Relaxed surfaces of Ti3Re2Al (P4/mmm)

Miller indices refer to the conventional cell with roughly a = 3.2 Å, c = 9.2 Å. A slab's termination, or an adsorbate's site, needn't be the most stable one. Unless it was free, the lattice is the bulk crystal's, which may come from another functional.

A (001) slab (1 Al, 2 Re and 3 Ti atoms), relaxed in RPBE with the first 3 atoms held:
6
Lattice="3.2049 0 0 0 3.2049 0 0 0 22.3178" pbc="T T F"
Al 1.602 1.602 6.177
Ti 0 0 7.719
Re 1.602 1.602 9.148
Ti 0 0 10.71
Re 1.602 1.602 12.341
Ti 0 0 13.682

A (001) slab with Cl added as an adsorbate (4 Al, 1 Cl, 8 Re and 12 Ti atoms), relaxed in RPBE with the first 12 atoms held:
25
Lattice="6.4098 0 0 0 6.4098 0 0 0 22.3178" pbc="T T F"
Al 1.602 1.602 6.177
Al 4.807 1.602 6.177
Al 1.602 4.807 6.177
Al 4.807 4.807 6.177
Ti 0 0 7.719
Ti 3.205 0 7.719
Ti 0 3.205 7.719
Ti 3.205 3.205 7.719
Re 1.602 1.602 9.148
Re 4.807 1.602 9.148
Re 1.602 4.807 9.148
Re 4.807 4.807 9.148
Ti 0.012 0 10.734
Ti 3.193 0 10.734
Ti 0.013 3.205 10.702
Ti 3.192 3.205 10.702
Re 4.807 1.596 12.308
Re 4.807 4.814 12.308
Re 1.602 1.591 12.36
Re 1.602 4.819 12.36
Ti 0.013 3.205 13.646
Ti 3.192 3.205 13.646
Ti 3.306 0 13.792
Ti 6.309 0 13.792
Cl 4.807 0 15.854

A (001) slab with Cl added as an adsorbate (4 Al, 1 Cl, 8 Re and 12 Ti atoms), relaxed in RPBE with the first 12 atoms held:
25
Lattice="6.4098 0 0 0 6.4098 0 0 0 22.3178" pbc="T T F"
Al 1.602 1.602 6.177
Al 4.807 1.602 6.177
Al 1.602 4.807 6.177
Al 4.807 4.807 6.177
Ti 0 0 7.719
Ti 3.205 0 7.719
Ti 0 3.205 7.719
Ti 3.205 3.205 7.719
Re 1.602 1.602 9.148
Re 4.807 1.602 9.148
Re 1.602 4.807 9.148
Re 4.807 4.807 9.148
Ti 0 0 10.736
Ti 3.205 0 10.718
Ti 0 3.205 10.718
Ti 3.205 3.205 10.7
Re 1.6 1.6 12.338
Re 4.809 1.6 12.338
Re 1.6 4.809 12.338
Re 4.809 4.809 12.338
Ti 3.205 3.205 13.644
Ti 3.205 0 13.694
Ti 0 3.205 13.694
Ti 0 0 13.826
Cl 0 0 16.142

A (001) slab with OH added as an adsorbate (4 Al, 1 H, 1 O, 8 Re and 12 Ti atoms), relaxed in RPBE with the first 12 atoms held:
26
Lattice="6.4098 0 0 0 6.4098 0 0 0 22.3178" pbc="T T F"
Al 1.602 1.602 6.177
Al 4.807 1.602 6.177
Al 1.602 4.807 6.177
Al 4.807 4.807 6.177
Ti 0 0 7.719
Ti 3.205 0 7.719
Ti 0 3.205 7.719
Ti 3.205 3.205 7.719
Re 1.602 1.602 9.148
Re 4.807 1.602 9.148
Re 1.602 4.807 9.148
Re 4.807 4.807 9.148
Ti 3.219 0.003 10.74
Ti 6.396 0.003 10.74
Ti 3.222 3.204 10.696
Ti 6.393 3.204 10.696
Re 1.602 1.602 12.297
Re 1.602 4.816 12.294
Re 4.807 1.583 12.362
Re 4.807 4.821 12.355
Ti 3.23 3.203 13.624
Ti 6.384 3.203 13.624
Ti 0.155 6.391 13.824
Ti 3.05 6.391 13.824
O 1.602 6.337 15.358
H 1.602 0.728 15.913

A (001) slab with OH added as an adsorbate (4 Al, 1 H, 1 O, 8 Re and 12 Ti atoms), relaxed in RPBE with the first 12 atoms held:
26
Lattice="6.4098 0 0 0 6.4098 0 0 0 22.3178" pbc="T T F"
Al 1.602 1.602 6.177
Al 4.807 1.602 6.177
Al 1.602 4.807 6.177
Al 4.807 4.807 6.177
Ti 0 0 7.719
Ti 3.205 0 7.719
Ti 0 3.205 7.719
Ti 3.205 3.205 7.719
Re 1.602 1.602 9.148
Re 4.807 1.602 9.148
Re 1.602 4.807 9.148
Re 4.807 4.807 9.148
Ti 0.001 0.002 10.748
Ti 3.206 0.001 10.716
Ti 0.001 3.206 10.716
Ti 3.204 3.204 10.695
Re 1.599 1.6 12.342
Re 4.81 1.605 12.333
Re 1.605 4.811 12.333
Re 4.811 4.811 12.33
Ti 3.21 3.211 13.628
Ti 3.217 0.002 13.679
Ti 0.001 3.22 13.678
Ti 0.011 0.015 13.885
O 6.373 6.377 15.758
H 0.361 0.393 16.527
